Relaxed structures from a DFT study of these cases:
- an O vacancy with added H near the interface of amorphous HfO2 on amorphous SiO2
- an O vacancy near the interface of amorphous HfO2 on amorphous SiO2

They can include metastable forms and reference structures, such as a clean host or a free molecule. Learned potentials proposed many of the starting structures, and made any amorphous part.

A periodic cell (HHf40O149Si35, net moment 1 μB), relaxed in HSE06:
225
Lattice="11 0 0 0 11 0 0 0 24.3671" pbc="T T T"
O 7.016 3.686 0.057
Hf 8.042 7.353 0.14
Si 7.98 2.381 0.179
Hf 3.308 10.766 0.228
O 1.186 3.269 0.548
O 0.764 8.742 0.497
O 7.019 1.271 0.934
Hf 4.328 7.609 0.891
O 9.292 2.818 1.066
Hf 10.596 4.639 1.148
O 6.243 8.013 1.196
O 1.623 0.265 1.257
Hf 10.81 10.374 1.319
O 9.042 8.725 1.381
O 8.723 5.854 1.514
Hf 7.27 10.085 1.475
O 3.984 0.893 1.867
O 3.436 9.285 1.886
O 9.025 0.15 1.954
Hf 2.221 2.1 2.053
O 0.667 5.874 2.283
O 4.198 3.396 2.502
O 3.464 6.71 2.473
Hf 5.661 1.96 2.668
O 0.18 1.449 2.912
O 5.845 10.778 2.919
O 7.381 3.023 2.987
O 0.222 9.12 2.954
Hf 9.246 1.89 3.084
O 9.835 4.128 3.216
Hf 1.67 7.648 3.241
Hf 7.918 4.98 3.254
O 7.547 9.109 3.277
O 1.559 3.479 3.393
Hf 9.358 8.276 3.389
Hf 3.749 10.464 3.51
Hf 4.033 5.085 3.669
O 5.999 5.509 3.677
O 2.548 1.005 3.907
O 8.189 0.586 4.337
Hf 0.415 4.996 4.311
O 8.39 6.676 4.347
O 10.953 7.118 4.393
O 2.772 8.771 4.493
O 5.321 1.656 4.586
O 2.218 5.983 4.591
Hf 6.703 10.069 4.832
Hf 1.12 1.981 4.961
O 10.007 2.323 5.155
O 4.713 10.154 5.23
O 3.912 3.884 5.311
O 9.278 9.099 5.275
O 7.689 4.442 5.454
O 6.171 8.161 5.495
O 4.475 6.308 5.59
O 0.292 0.168 5.653
O 1.296 3.867 5.804
Hf 6.553 6.209 5.764
O 10.213 5.311 6.003
Hf 9.215 0.348 6.053
Hf 9.849 7.315 6.19
Hf 4.161 8.369 6.188
Hf 4.441 2.156 6.295
O 2.421 1.603 6.6
Hf 9.141 3.627 6.577
Hf 2.788 5.156 6.572
O 7.318 10.659 6.668
O 8.414 1.842 7.139
O 8.099 6.814 7.072
O 0.48 8.094 7.091
Hf 0.853 10.143 7.226
O 2.77 9.626 7.436
O 5.946 2.847 7.482
O 4.876 0.553 7.559
O 3.28 6.948 7.582
O 9.836 10.32 7.736
O 3.455 3.676 7.889
O 0.054 3.091 8.019
O 1.268 5.566 7.979
O 5.897 5.776 8
O 5.096 8.726 7.959
Hf 6.793 0.969 8.198
Hf 1.875 2.277 8.483
O 8.859 4.285 8.469
O 0.877 0.512 8.69
Hf 1.67 7.48 8.734
Hf 7.827 6.058 8.957
Hf 4.086 10.323 9.008
Hf 5.22 3.93 9.125
Hf 10.883 4.676 9.229
O 9.828 6.528 9.257
Hf 4.871 7.288 9.367
O 3.309 1.269 9.5
O 8.457 1.118 9.604
O 0.438 8.98 9.595
O 6.158 10.449 9.551
O 3.192 8.416 9.731
Hf 10.109 10.815 9.722
O 6.896 7.57 9.825
O 6.025 2.222 9.981
O 6.923 4.61 10.145
O 3.99 5.559 10.114
O 1.488 3.573 10.296
O 1.11 6.305 10.442
Hf 8.041 2.908 10.536
O 9.076 9.274 10.642
O 9.899 3.728 10.86
Hf 10.432 7.693 10.891
Hf 7.063 9.353 10.97
O 10.758 0.929 11.168
O 3.978 10.665 11.229
O 5.121 8.385 11.296
Hf 4.112 1.83 11.358
Hf 2.561 5.182 11.556
O 8.955 6.667 11.848
Hf 0.315 2.631 11.863
H 3.725 3.681 11.927
O 7.316 10.889 12.144
Si 4.199 9.395 12.199
O 2.28 1.738 12.337
O 7.887 2.427 12.388
O 0.408 7.762 12.58
O 5.437 1.653 12.79
Si 6.979 1.214 12.989
O 1.023 4.389 12.966
O 7.262 8.226 12.966
O 2.889 8.87 12.978
O 3.441 6.051 13.081
Si 8.387 7.058 13.283
O 5.219 9.786 13.428
O 0.294 2.073 13.8
Si 1.753 1.405 13.864
O 7.695 5.855 14.098
Si 0.067 7.527 14.129
Si 6.187 8.717 14.138
O 1.629 10.844 14.092
O 9.617 4.156 14.317
O 9.466 7.773 14.26
Si 0.223 4.501 14.44
Si 4.324 6.126 14.426
O 5.38 7.37 14.446
Si 2.217 9.393 14.368
O 7.384 0.955 14.538
O 5.042 4.681 14.617
O 0.395 6.08 14.71
O 2.792 2.045 14.896
O 0.989 8.545 14.953
Si 8.371 4.806 15.138
O 7.091 9.422 15.272
O 3.334 9.432 15.527
O 7.2 3.843 15.732
Si 7.668 10.904 15.708
O 0.692 3.86 15.846
O 3.518 6.372 15.823
Si 5.589 3.931 15.951
O 4.952 2.464 16.206
O 9.221 10.967 16.195
Si 3.418 1.994 16.382
O 9.013 5.586 16.396
O 0.352 1.414 16.863
O 6.854 0.296 17.04
O 3.188 0.551 17.036
Si 3.388 9.967 17.041
Si 0.925 2.93 17.135
O 5.052 4.784 17.237
O 2.53 2.948 17.342
Si 4.277 6.215 17.252
Si 10.028 0.654 17.428
O 5.483 7.266 17.466
O 4.84 9.743 17.625
Si 8.987 5.739 17.991
O 2.408 9.115 17.995
O 9.183 1.796 18.23
Si 6.195 10.358 18.154
O 3.202 6.547 18.411
O 0.217 3.42 18.511
O 10.314 6.503 18.486
O 7.761 6.591 18.49
O 7.072 9.057 18.547
O 10.367 10.551 18.566
O 8.778 4.313 18.697
Si 6.524 7.54 18.665
Si 9.724 3.081 19.061
Si 2.639 7.927 19.078
O 5.96 0.242 19.466
O 1.253 7.614 19.768
Si 10.716 7.217 19.872
O 5.901 7.193 20.116
Si 9.893 10.186 20.076
O 9.892 8.578 20.195
O 3.646 8.444 20.251
O 8.417 10.746 20.407
Si 7.006 0.479 20.656
O 9.653 2.859 20.674
O 7.19 2.064 20.791
O 10.492 6.167 21.091
Si 4.707 7.582 21.124
O 10.903 10.89 21.139
Si 8.334 2.836 21.62
O 3.918 6.288 21.686
O 7.782 4.305 21.981
O 6.317 10.923 21.995
O 5.382 8.47 22.317
Si 0.433 0.339 22.591
O 1.006 1.873 22.561
Si 10.66 6.592 22.649
O 1.031 7.516 22.598
O 5.187 4.238 22.652
O 2.588 4.119 22.774
Si 3.864 5.154 22.858
O 1.735 10.294 22.913
O 8.521 2.046 23.04
Si 6.129 9.724 23.021
Si 6.677 4.625 23.131
O 9.411 7.454 23.127
Si 1.961 2.808 23.5
Si 1.584 8.699 23.508
O 6.79 6.149 23.554
O 10.77 5.36 23.702
O 10.454 0.051 23.81
O 7.504 9.347 23.788
O 3.168 8.639 23.86
O 3.083 1.806 24.113
O 3.923 5.939 24.26
O 5.266 10.283 24.29

A periodic cell (HHf40O149Si35, charge -1), relaxed in HSE06:
225
Lattice="11 0 0 0 11 0 0 0 24.3671" pbc="T T T"
O 7.022 3.695 0.055
Si 7.981 2.385 0.186
Hf 8.052 7.347 0.163
Hf 3.335 10.784 0.21
O 1.219 3.268 0.546
O 0.793 8.783 0.537
O 7.011 1.276 0.922
Hf 4.336 7.623 0.887
O 9.296 2.816 1.068
O 1.665 0.291 1.234
Hf 10.595 4.627 1.156
O 6.252 8.009 1.201
O 9.036 8.723 1.391
Hf 10.836 10.445 1.379
O 8.735 5.837 1.512
Hf 7.27 10.086 1.474
O 4.003 0.91 1.856
O 3.467 9.304 1.866
O 9.003 0.155 1.952
Hf 2.242 2.111 2.061
O 0.672 5.864 2.276
O 4.176 3.404 2.51
O 3.466 6.722 2.458
Hf 5.66 1.973 2.684
O 0.154 1.356 2.857
O 5.853 10.796 2.919
O 7.385 3.024 2.985
O 0.221 9.141 2.968
Hf 9.243 1.885 3.099
O 9.839 4.116 3.217
Hf 1.662 7.649 3.228
Hf 7.929 4.981 3.283
O 7.545 9.121 3.282
O 1.501 3.435 3.392
Hf 9.357 8.291 3.397
Hf 3.756 10.47 3.5
Hf 4.051 5.113 3.679
O 6.013 5.515 3.673
O 2.541 1.003 3.894
O 8.198 0.587 4.345
Hf 0.418 4.99 4.312
O 8.409 6.688 4.338
O 10.964 7.123 4.383
O 2.779 8.777 4.46
O 5.317 1.677 4.593
O 2.22 5.982 4.568
Hf 6.701 10.077 4.843
Hf 1.138 1.966 4.995
O 10.032 2.312 5.144
O 4.713 10.166 5.216
O 3.908 3.896 5.297
O 9.293 9.108 5.28
O 7.718 4.456 5.456
O 6.173 8.165 5.486
O 4.478 6.315 5.57
O 0.312 0.159 5.699
O 1.304 3.873 5.796
Hf 6.559 6.219 5.792
O 10.228 5.319 5.998
Hf 9.227 0.333 6.065
Hf 9.876 7.321 6.194
Hf 4.15 8.385 6.176
Hf 4.452 2.191 6.324
O 2.428 1.628 6.609
Hf 9.178 3.619 6.599
Hf 2.787 5.165 6.573
O 7.318 10.665 6.669
O 8.423 1.842 7.126
O 8.125 6.837 7.064
O 0.5 8.07 7.113
Hf 0.853 10.12 7.283
O 2.788 9.685 7.407
O 5.949 2.861 7.504
O 3.249 6.985 7.53
O 4.881 0.57 7.55
O 9.818 10.306 7.747
O 3.459 3.684 7.872
O 5.105 8.758 7.918
O 0.041 3.105 8.001
O 1.287 5.534 7.996
O 5.919 5.83 7.95
Hf 6.788 0.995 8.2
Hf 1.874 2.286 8.51
O 8.845 4.282 8.47
O 0.858 0.526 8.72
Hf 1.691 7.441 8.785
Hf 7.823 6.055 8.938
Hf 4.085 10.358 9.012
Hf 5.161 3.952 9.197
Hf 10.875 4.677 9.262
O 9.81 6.513 9.272
Hf 4.915 7.343 9.331
O 3.311 1.281 9.505
O 6.162 10.45 9.542
O 8.441 1.131 9.598
O 0.453 8.966 9.58
O 3.217 8.452 9.7
Hf 10.081 10.815 9.737
O 6.932 7.582 9.822
O 6.007 2.221 9.993
O 3.994 5.65 9.977
O 6.899 4.633 10.146
O 1.437 3.512 10.298
O 1.093 6.274 10.444
Hf 7.999 2.916 10.542
O 9.081 9.255 10.639
O 9.868 3.709 10.859
Hf 10.465 7.676 10.905
Hf 7.074 9.366 10.968
O 10.67 0.894 11.211
O 3.981 10.664 11.223
O 5.147 8.388 11.285
Hf 4.066 1.891 11.409
Hf 2.776 4.922 11.438
Hf 0.26 2.598 11.903
O 9.019 6.657 11.917
O 7.324 10.906 12.137
Si 4.213 9.396 12.183
O 2.19 1.611 12.308
O 7.861 2.444 12.401
H 3.536 3.486 12.411
O 0.397 7.893 12.6
O 5.42 1.653 12.811
Si 6.961 1.219 12.989
O 0.999 4.288 12.982
O 3.548 5.97 12.954
O 7.297 8.234 12.976
O 2.932 8.839 12.993
Si 8.428 7.081 13.331
O 5.24 9.786 13.412
O 0.231 1.949 13.815
Si 1.71 1.336 13.856
Si 0.086 7.552 14.134
Si 6.19 8.706 14.124
O 7.729 5.888 14.16
O 1.668 10.786 14.176
O 9.601 4.118 14.298
Si 4.35 6.089 14.332
O 9.489 7.818 14.315
Si 0.209 4.49 14.41
O 5.387 7.353 14.403
Si 2.277 9.338 14.396
O 7.372 0.945 14.538
O 5.092 4.664 14.579
O 0.368 6.071 14.642
O 2.751 2.051 14.853
O 1.068 8.475 15.003
Si 8.388 4.78 15.147
O 7.067 9.409 15.286
O 3.409 9.38 15.55
O 3.506 6.335 15.718
Si 7.633 10.897 15.712
O 7.206 3.835 15.753
O 0.663 3.862 15.831
Si 5.589 3.931 15.933
O 4.921 2.476 16.186
O 9.176 10.963 16.235
Si 3.385 1.999 16.331
O 9.09 5.498 16.413
O 0.316 1.42 16.87
O 6.788 0.298 17.025
O 3.157 0.548 16.973
Si 3.372 9.97 17.046
Si 0.897 2.936 17.116
O 5.04 4.812 17.198
Si 4.237 6.229 17.164
O 2.503 2.939 17.316
Si 9.998 0.665 17.447
O 5.409 7.318 17.404
O 4.774 9.783 17.75
Si 8.966 5.731 17.989
O 2.354 9.126 17.975
O 9.157 1.815 18.248
Si 6.172 10.377 18.174
O 3.147 6.552 18.316
O 7.686 6.578 18.337
O 0.194 3.441 18.495
O 10.253 6.536 18.515
O 7.049 9.061 18.521
Si 6.477 7.546 18.591
O 10.356 10.572 18.591
O 8.755 4.338 18.764
Si 2.613 7.92 19.033
Si 9.714 3.098 19.074
O 5.985 0.27 19.485
O 1.245 7.595 19.756
Si 10.705 7.226 19.893
O 5.889 7.176 20.053
Si 9.899 10.202 20.104
O 3.637 8.419 20.2
O 9.903 8.595 20.229
O 8.419 10.749 20.434
Si 7.02 0.501 20.68
O 9.674 2.864 20.688
O 7.209 2.086 20.804
O 10.5 6.173 21.11
Si 4.711 7.581 21.079
O 10.902 10.909 21.164
Si 8.354 2.853 21.635
O 3.933 6.29 21.664
O 7.804 4.323 21.991
O 6.327 10.95 22.016
O 5.396 8.49 22.251
Si 0.439 0.354 22.618
O 1.014 1.887 22.566
O 5.202 4.248 22.641
O 1.029 7.532 22.628
Si 10.669 6.593 22.67
O 2.602 4.13 22.76
Si 3.878 5.165 22.845
O 1.739 10.305 22.919
O 8.533 2.055 23.047
Si 6.144 9.716 23.007
Si 6.688 4.638 23.133
O 9.416 7.447 23.144
Si 1.988 2.814 23.493
Si 1.587 8.718 23.535
O 6.79 6.163 23.553
O 10.784 5.351 23.706
O 10.47 0.073 23.844
O 3.181 8.648 23.846
O 7.513 9.33 23.773
O 3.127 1.81 24.062
O 3.932 5.954 24.242
O 5.284 10.257 24.284

A periodic cell (HHf40O149Si35, charge -1), relaxed in HSE06:
225
Lattice="11 0 0 0 11 0 0 0 24.3671" pbc="T T T"
O 7.008 3.677 0.054
Si 7.98 2.376 0.172
Hf 8.061 7.329 0.165
Hf 3.314 10.784 0.18
O 1.215 3.234 0.528
O 0.734 8.767 0.465
O 7.013 1.265 0.92
Hf 4.348 7.65 0.862
O 9.301 2.812 1.044
O 1.646 0.271 1.193
Hf 10.623 4.629 1.154
O 6.271 7.997 1.217
Hf 10.819 10.411 1.317
O 9.05 8.719 1.392
O 8.767 5.828 1.503
Hf 7.282 10.073 1.48
O 3.992 0.914 1.831
O 9.02 0.156 1.943
O 3.418 9.285 1.882
Hf 2.208 2.079 2.049
O 0.72 5.866 2.265
O 3.523 6.733 2.447
O 4.247 3.435 2.492
Hf 5.682 1.984 2.634
O 0.192 1.395 2.831
O 0.27 9.146 2.931
O 5.856 10.782 2.898
O 7.414 3.031 2.973
Hf 9.278 1.892 3.081
O 9.888 4.122 3.207
Hf 1.732 7.675 3.216
Hf 7.976 4.981 3.281
O 7.593 9.15 3.304
O 1.551 3.44 3.385
Hf 9.407 8.316 3.405
Hf 3.784 10.474 3.493
Hf 4.12 5.129 3.66
O 6.074 5.552 3.676
O 2.557 0.993 3.882
O 8.243 0.607 4.343
Hf 0.489 5.01 4.296
O 8.463 6.711 4.334
O 0.031 7.143 4.373
O 2.83 8.78 4.482
O 5.364 1.663 4.551
O 2.293 5.999 4.559
Hf 6.728 10.125 4.842
Hf 1.186 1.993 4.995
O 10.084 2.326 5.128
O 4.737 10.201 5.232
O 3.971 3.912 5.276
O 9.382 9.128 5.291
O 7.783 4.482 5.433
O 6.224 8.202 5.492
O 4.556 6.33 5.595
O 0.369 0.186 5.7
O 1.388 3.899 5.787
Hf 6.649 6.253 5.783
O 10.294 5.332 5.975
Hf 9.28 0.344 6.067
Hf 9.958 7.336 6.187
Hf 4.213 8.407 6.183
Hf 4.519 2.209 6.274
O 2.502 1.645 6.582
Hf 9.241 3.637 6.574
Hf 2.875 5.189 6.572
O 7.377 10.68 6.659
O 8.488 1.867 7.122
O 8.21 6.87 7.071
O 0.561 8.131 7.107
Hf 0.908 10.171 7.294
O 6.04 2.932 7.378
O 2.84 9.685 7.454
O 4.923 0.657 7.605
O 3.364 6.999 7.573
O 9.907 10.396 7.79
O 0.095 3.096 7.922
O 3.57 3.711 7.88
O 1.346 5.619 7.941
O 5.171 8.813 7.922
O 6.06 5.787 7.958
Hf 6.882 1.046 8.218
O 8.951 4.333 8.44
Hf 1.931 2.33 8.471
O 0.996 0.547 8.764
Hf 1.758 7.508 8.755
Hf 7.955 6.112 8.981
Hf 4.152 10.418 9.027
Hf 5.412 3.981 9.078
Hf 10.96 4.68 9.197
O 9.95 6.571 9.265
Hf 4.994 7.403 9.331
O 8.533 1.109 9.585
O 3.378 1.401 9.622
O 0.533 9.009 9.608
O 6.201 10.492 9.555
O 3.291 8.459 9.726
O 6.322 2.325 9.8
O 7.003 7.659 9.784
Hf 10.204 10.924 9.799
O 1.577 3.663 10.046
O 4.212 5.625 9.956
O 7.08 4.673 10.156
O 1.272 6.313 10.459
Hf 8.223 2.918 10.577
O 9.174 9.356 10.716
H 4.287 3.515 10.752
O 10.068 3.831 10.886
Hf 10.498 7.747 10.903
Hf 7.141 9.416 10.979
O 10.627 1.212 11.146
O 3.992 10.644 11.228
Hf 2.809 5.108 11.295
O 5.193 8.407 11.306
Hf 3.728 1.754 11.625
O 8.993 6.725 11.842
Hf 0.512 2.733 12.073
O 7.247 10.961 12.139
Si 4.212 9.38 12.207
O 2.514 3.402 12.307
O 2.062 0.982 12.439
O 7.773 2.487 12.389
O 0.438 7.812 12.593
O 5.307 1.695 12.769
O 3.434 6.061 12.931
Si 6.862 1.278 12.977
O 7.313 8.271 12.965
O 2.917 8.869 13.029
Si 8.418 7.075 13.293
O 5.215 9.798 13.437
O 0.131 1.738 13.828
Si 1.453 0.878 13.95
O 7.674 5.881 14.076
Si 0.063 7.295 14.073
Si 6.178 8.699 14.099
Si 10.818 4.108 14.3
O 0.073 5.735 14.298
Si 4.252 6.146 14.318
O 5.363 7.342 14.32
O 9.511 7.77 14.275
O 1.151 10.359 14.33
O 7.218 0.967 14.537
Si 2.152 9.114 14.455
O 9.206 3.855 14.609
O 4.872 4.667 14.552
O 2.6 1.489 14.912
O 1.207 7.938 15.008
Si 8.136 4.837 15.245
O 7.022 9.389 15.279
O 3.246 9.441 15.601
O 3.5 6.482 15.734
Si 7.501 10.905 15.698
O 0.405 3.753 15.821
Si 5.319 3.921 15.924
O 6.924 3.973 15.881
O 4.748 2.421 16.031
O 9.034 10.945 16.225
Si 3.277 1.837 16.325
O 8.766 5.736 16.441
O 0.236 1.282 16.866
O 6.603 0.246 16.998
Si 0.764 2.831 17.059
Si 3.317 9.929 17.129
O 3.293 0.517 17.237
O 2.374 2.861 17.175
O 4.681 4.697 17.205
Si 4.21 6.245 17.179
Si 9.898 0.573 17.441
O 5.601 7.056 17.373
O 4.734 9.512 17.74
Si 8.902 5.723 18.034
O 2.248 9.185 18.079
Si 6.091 10.251 18.142
O 9.075 1.711 18.267
O 3.213 6.701 18.354
O 7.066 8.993 18.438
O 0.155 3.295 18.501
O 10.272 6.435 18.496
O 8.727 4.239 18.617
Si 6.504 7.483 18.641
O 10.24 10.454 18.563
O 7.759 6.54 18.768
Si 9.655 3.014 19.04
Si 2.561 7.978 19.116
O 5.906 0.112 19.48
O 1.207 7.517 19.776
Si 10.668 7.148 19.884
O 5.752 7.276 20.05
Si 9.826 10.12 20.093
O 9.866 8.516 20.233
O 3.509 8.492 20.342
O 8.345 10.646 20.457
Si 6.943 0.406 20.665
O 9.581 2.836 20.659
O 7.134 1.993 20.776
O 10.464 6.109 21.114
Si 4.619 7.61 21.129
O 10.839 10.875 21.123
Si 8.265 2.796 21.601
O 3.876 6.278 21.663
O 7.709 4.266 21.951
O 6.245 10.897 22.021
O 5.358 8.431 22.338
O 0.98 1.873 22.525
Si 0.401 0.339 22.564
O 1.026 7.504 22.589
O 5.154 4.248 22.676
Si 10.665 6.568 22.657
O 2.564 4.125 22.76
Si 3.831 5.168 22.855
O 1.703 10.294 22.864
O 8.481 2.025 23.024
Si 6.122 9.68 23.039
Si 6.653 4.618 23.135
O 9.419 7.43 23.143
Si 1.962 2.787 23.459
Si 1.56 8.712 23.483
O 6.802 6.138 23.561
O 10.797 5.34 23.706
O 10.44 0.073 23.802
O 3.146 8.669 23.839
O 7.512 9.321 23.777
O 3.113 1.775 23.992
O 3.897 5.981 24.239
O 5.271 10.204 24.333

A periodic cell (Hf40O150Si35), relaxed in r2SCAN:
225
Lattice="11 0 0 0 11 0 0 0 24.3671" pbc="T T T"
Si 8.044 2.298 0.127
O 7.034 3.597 0.084
Hf 8.048 7.314 0.129
Hf 3.254 10.674 0.223
O 1.178 3.219 0.548
O 0.767 8.581 0.466
O 7.088 1.142 0.83
Hf 4.363 7.587 0.866
O 9.371 2.739 0.984
Hf 10.618 4.617 1.088
O 8.752 5.684 1.243
Hf 10.79 10.191 1.242
O 1.534 0.211 1.259
O 6.286 8.024 1.262
O 9.08 8.624 1.439
Hf 7.374 10.043 1.509
O 4.001 0.786 1.809
O 3.442 9.246 1.853
O 9.145 0.153 1.991
Hf 2.278 2.066 2.018
O 4.221 3.259 2.253
O 0.599 5.927 2.275
O 3.43 6.702 2.405
Hf 5.723 1.878 2.487
O 7.46 2.87 2.828
Hf 7.826 4.872 2.917
O 5.945 10.772 2.881
O 0.326 1.696 3.032
O 0.261 9.11 2.984
Hf 9.363 1.906 3.101
O 9.84 4.123 3.133
Hf 1.724 7.654 3.245
O 1.884 3.656 3.32
O 5.883 5.407 3.307
Hf 3.851 4.912 3.398
O 7.756 9.274 3.383
Hf 3.824 10.446 3.505
Hf 9.451 8.249 3.564
O 2.629 1 3.854
O 8.254 6.616 3.904
Hf 0.386 5.055 4.276
O 2.914 8.768 4.412
O 8.421 0.637 4.473
O 5.524 1.709 4.467
O 2.25 6.008 4.535
O 0.032 7.14 4.547
Hf 6.849 10.219 4.883
Hf 1.262 2.087 4.955
O 7.521 4.386 5.089
O 4.033 3.98 5.159
O 4.864 10.252 5.209
O 10.047 2.482 5.259
Hf 6.586 6.276 5.285
O 6.315 8.261 5.355
O 4.562 6.379 5.53
O 9.315 8.896 5.543
O 0.443 0.308 5.718
O 1.34 3.947 5.771
O 10.116 5.304 5.852
Hf 4.741 2.383 6.146
Hf 4.331 8.367 6.105
Hf 9.404 0.592 6.244
O 2.743 1.746 6.383
Hf 8.861 3.816 6.417
Hf 2.869 5.266 6.486
Hf 9.958 7.277 6.564
O 7.993 6.514 6.771
O 7.444 10.844 6.779
O 3.081 9.765 6.93
O 0.658 8.302 7.233
Hf 1.198 10.246 7.219
O 8.653 2.013 7.377
O 6.303 2.954 7.389
O 3.29 6.95 7.646
O 3.728 3.84 7.694
O 4.789 1.012 7.802
O 1.215 5.6 7.862
O 5.19 8.676 7.897
O 10.299 10.757 7.962
O 5.811 5.772 8.084
Hf 6.888 1.101 8.302
O 9.284 4.614 8.252
Hf 2.521 2.189 8.376
O 0.684 2.753 8.376
O 2.152 0.263 8.739
O 9.472 7.307 8.726
Hf 4.144 10.214 8.683
Hf 7.7 6.118 8.78
Hf 1.647 7.424 8.925
Hf 5.318 3.958 9.187
Hf 0.082 4.451 9.151
O 3.071 8.762 9.448
Hf 4.689 7.111 9.465
O 6.141 10.508 9.469
O 8.5 1.054 9.754
O 7.305 4.428 9.849
O 6.816 7.592 9.81
O 0.373 9.014 9.91
Hf 10.178 10.777 9.942
O 3.684 2.676 9.952
O 6.123 2.208 10.186
O 0.378 6.238 10.193
O 4.857 5.339 10.422
O 2.82 6.617 10.424
Hf 8.125 2.805 10.706
Hf 10.056 7.668 10.664
O 9.971 3.579 10.786
O 1.522 4.061 10.801
O 8.925 9.403 10.818
Hf 6.895 9.374 10.904
O 0.175 1.008 11.004
O 4.952 8.454 11.197
O 3.911 10.776 11.261
Hf 4.345 1.682 11.533
O 8.68 6.526 11.639
Hf 0.463 2.739 11.924
Hf 1.819 5.78 11.886
Si 4.051 9.4 12.144
O 6.977 10.94 12.159
O 2.554 2.048 12.463
O 0.363 7.189 12.475
O 8.014 2.364 12.585
O 2.705 8.787 12.801
O 7.022 8.114 12.871
Si 6.979 1.234 13.132
O 5.496 1.901 13.094
Si 8.16 6.937 13.092
O 0.684 4.433 13.271
O 3.135 6.008 13.383
O 5.002 9.679 13.467
O 0.383 1.886 13.758
Si 1.919 1.496 13.896
O 9.313 7.736 13.92
O 7.582 5.738 13.996
Si 10.901 7.466 14.021
O 2.13 10.929 14.005
Si 6.034 8.611 14.12
Si 2.135 9.363 14.23
O 5.257 7.271 14.529
O 0.666 8.785 14.526
O 7.425 0.844 14.624
Si 4.151 6.059 14.614
O 9.5 4.161 14.772
Si 0.067 4.611 14.773
O 4.868 4.603 14.782
O 2.761 2.211 15.043
O 0.198 6.226 15.002
O 7.034 9.298 15.194
Si 8.158 4.903 15.273
O 3.068 9.067 15.509
Si 7.69 10.719 15.719
O 7.067 3.87 15.868
Si 5.463 3.836 16.09
O 0.725 3.897 16.06
O 3.459 6.327 16.07
O 9.26 10.763 16.161
O 4.964 2.311 16.332
O 8.557 5.963 16.44
Si 3.419 1.867 16.471
O 3.187 0.332 16.85
O 0.334 1.331 16.816
Si 3.368 9.747 16.943
O 6.927 0.091 17.083
Si 0.942 2.805 17.237
Si 10.021 0.539 17.379
O 4.884 4.59 17.42
O 4.888 9.525 17.373
O 2.531 2.709 17.532
Si 4.254 6.085 17.46
O 5.582 6.998 17.612
Si 8.902 5.773 18.006
O 9.134 1.677 18.145
O 2.47 9.039 18.073
Si 6.153 10.154 18.117
O 8.844 4.211 18.355
O 10.288 6.496 18.407
O 10.375 10.464 18.542
O 0.225 3.217 18.628
O 3.243 6.495 18.649
O 7.029 8.889 18.62
O 7.803 6.433 18.949
Si 6.531 7.369 18.859
Si 9.658 2.98 18.966
Si 2.625 7.897 19.212
O 5.834 0.064 19.406
Si 10.647 7.187 19.83
O 1.176 7.625 19.772
Si 9.832 10.134 20.039
O 9.791 8.525 20.173
O 5.801 7.118 20.264
O 8.354 10.734 20.302
O 3.572 8.439 20.43
Si 6.9 0.379 20.58
O 9.463 2.848 20.568
O 7.025 1.973 20.752
O 10.43 6.102 21.021
O 10.837 10.834 21.108
Si 4.625 7.526 21.273
Si 8.182 2.773 21.553
O 3.821 6.223 21.778
O 6.273 10.775 21.927
O 7.652 4.241 21.963
O 1.003 7.455 22.509
O 5.376 8.342 22.473
Si 0.365 0.249 22.572
O 0.924 1.791 22.575
Si 10.643 6.512 22.582
O 5.127 4.159 22.742
O 2.533 4.037 22.773
Si 3.798 5.071 22.932
O 1.676 10.209 22.896
O 8.485 1.984 22.952
O 9.395 7.373 23.093
Si 6.121 9.668 23.056
Si 6.625 4.563 23.184
Si 1.904 2.724 23.494
Si 1.571 8.597 23.458
O 10.829 5.278 23.61
O 6.73 6.09 23.625
O 3.151 8.555 23.82
O 7.522 9.333 23.805
O 10.364 10.908 23.763
O 3.032 1.721 24.097
O 3.876 5.857 24.334
O 5.213 10.249 24.265
